Relaxed surfaces of ScNb3O6 (P6322)

Miller indices refer to the conventional cell with roughly a = 5.1 Å, c = 10.0 Å. A slab's termination, or an adsorbate's site, needn't be the most stable one. Unless it was free, the lattice is the bulk crystal's, which may come from another functional.

A (0001) slab (12 Nb, 24 O and 4 Sc atoms), relaxed in r2SCAN:
40
Lattice="5.043 0 0 0 8.7347 0 0 0 25.6864" pbc="T T F"
Sc 2.544 7.279 7.784
O 1.687 5.85 8.782
O 4.208 7.271 8.794
O 1.7 8.717 8.778
O 4.193 1.434 8.916
O 1.677 2.908 8.916
O 4.197 4.393 8.92
Nb 0.821 1.475 10.109
Nb 3.368 2.921 10.123
Nb 0.84 4.336 10.112
Nb 3.387 0.02 10.169
Nb 3.364 5.789 10.172
Nb 0.83 7.293 10.159
O 1.701 0.053 11.442
O 1.709 2.859 11.441
O 1.614 5.823 11.442
O 4.15 1.468 11.461
O 4.251 4.409 11.461
O 4.228 7.223 11.468
Sc 2.494 1.459 12.828
Sc 0.027 5.826 12.858
O 3.314 0.042 14.226
O 0.908 1.456 14.245
O 3.336 2.856 14.218
O 0.821 4.42 14.245
O 3.415 5.836 14.226
O 0.812 7.226 14.245
Nb 4.2 1.422 15.514
Nb 1.692 2.926 15.528
Nb 4.177 4.388 15.517
Nb 1.701 5.842 15.577
Nb 4.197 7.289 15.563
Nb 1.682 8.703 15.574
O 3.367 0.025 16.767
O 3.372 5.801 16.77
O 0.844 7.275 16.771
O 0.835 1.483 16.905
O 3.357 2.904 16.892
O 0.821 4.35 16.909
Sc 5.021 2.912 17.903

A (0001) slab (6 Nb, 12 O and 2 Sc atoms), relaxed in r2SCAN with the first 10 atoms held:
20
Lattice="5.043 0 0 -2.5215 4.3674 0 0 0 24.2959" pbc="T T F"
O 0.816 1.509 10.062
O -1.622 2.906 10.062
O 0.806 4.319 10.062
Sc 0 2.912 11.453
O -0.816 1.509 12.843
O 1.622 2.906 12.843
O -0.806 4.319 12.843
Nb 3.375 0 14.149
Nb 0.834 1.445 14.149
Nb -1.687 2.923 14.149
O 0.818 1.496 7.586
O -1.635 2.911 7.586
O 0.817 4.328 7.586
Nb 1.646 0.061 8.739
Nb 4.168 1.395 8.739
Nb 1.751 2.912 8.739
O 1.712 0.038 15.501
O 4.154 1.464 15.501
O 1.698 2.866 15.501
Sc 2.522 1.456 16.699
